Relaxed crystal structures

HfPt5Bi2 (I4/mmm), relaxed in r2SCAN:
{"group": "I4/mmm", "cell": {"a": 3.945, "c": 20.996}, "sites": [["Hf", "2a", 0, 0, 0], ["Pt", "2b", 0, 0, 0.5], ["Pt", "8g", 0, 0.5, 0.0963], ["Bi", "4e", 0, 0, 0.1944]]}

HfPt3Ag2 (P4mm), relaxed in r2SCAN:
{"group": "P4mm", "cell": {"a": 4.028, "c": 12.187}, "sites": [["Hf", "1a", 0, 0, 0], ["Pt", "1b", 0.5, 0.5, -0.0093], ["Pt", "2c", 0.5, 0, 0.1542], ["Hf", "1a", 0, 0, 0.3277], ["Pt", "1b", 0.5, 0.5, 0.3191], ["Pt", "2c", 0.5, 0, 0.4792], ["Ag", "1a", 0, 0, 0.649], ["Ag", "1b", 0.5, 0.5, 0.6465], ["Ag", "2c", 0.5, 0, 0.8191]]}

HfPt5In2 (I4/mmm), relaxed in r2SCAN:
{"group": "I4/mmm", "cell": {"a": 4.114, "c": 15.854}, "sites": [["Hf", "2a", 0, 0, 0], ["Pt", "2b", 0, 0, 0.5], ["Pt", "8g", 0, 0.5, 0.1228], ["In", "4e", 0, 0, 0.2562]]}

HfPt5Zn2 (I4/mmm), relaxed in r2SCAN:
{"group": "I4/mmm", "cell": {"a": 4.027, "c": 14.951}, "sites": [["Hf", "2a", 0, 0, 0], ["Pt", "2b", 0, 0, 0.5], ["Pt", "8g", 0, 0.5, 0.1337], ["Zn", "4e", 0, 0, 0.2534]]}

YPt5In2 (I4/mmm), relaxed in r2SCAN:
{"group": "I4/mmm", "cell": {"a": 4.193, "c": 15.844}, "sites": [["Y", "2a", 0, 0, 0], ["Pt", "2b", 0, 0, 0.5], ["Pt", "8g", 0, 0.5, 0.1301], ["In", "4e", 0, 0, 0.2538]]}

ScPt5Ga2 (I4/mmm), relaxed in r2SCAN:
{"group": "I4/mmm", "cell": {"a": 4.03, "c": 15.005}, "sites": [["Sc", "2a", 0, 0, 0], ["Pt", "2b", 0, 0, 0.5], ["Pt", "8g", 0, 0.5, 0.1363], ["Ga", "4e", 0, 0, 0.2539]]}

HfPt5Ga2 (I4/mmm), relaxed in r2SCAN:
{"group": "I4/mmm", "cell": {"a": 4.008, "c": 15.3}, "sites": [["Hf", "2a", 0, 0, 0], ["Pt", "2b", 0, 0, 0.5], ["Pt", "8g", 0, 0.5, 0.1331], ["Ga", "4e", 0, 0, 0.2558]]}

ScPt5Ga2 (P4/mmm), relaxed in r2SCAN:
{"group": "P4/mmm", "cell": {"a": 4.05, "c": 7.439}, "sites": [["Sc", "1a", 0, 0, 0], ["Pt", "1c", 0.5, 0.5, 0], ["Pt", "4i", 0, 0.5, 0.2722], ["Ga", "1b", 0, 0, 0.5], ["Ga", "1d", 0.5, 0.5, 0.5]]}

ScPt5Ga2 (Pbam), relaxed in r2SCAN:
{"group": "Pbam", "cell": {"a": 5.535, "b": 11.361, "c": 3.959}, "sites": [["Sc", "2a", 0, 0, 0], ["Pt", "2c", 0, 0.5, 0], ["Pt", "4g", 0.0402, 0.2343, 0], ["Pt", "4h", 0.2563, 0.3801, 0.5], ["Ga", "4h", 0.2937, 0.1401, 0.5]]}
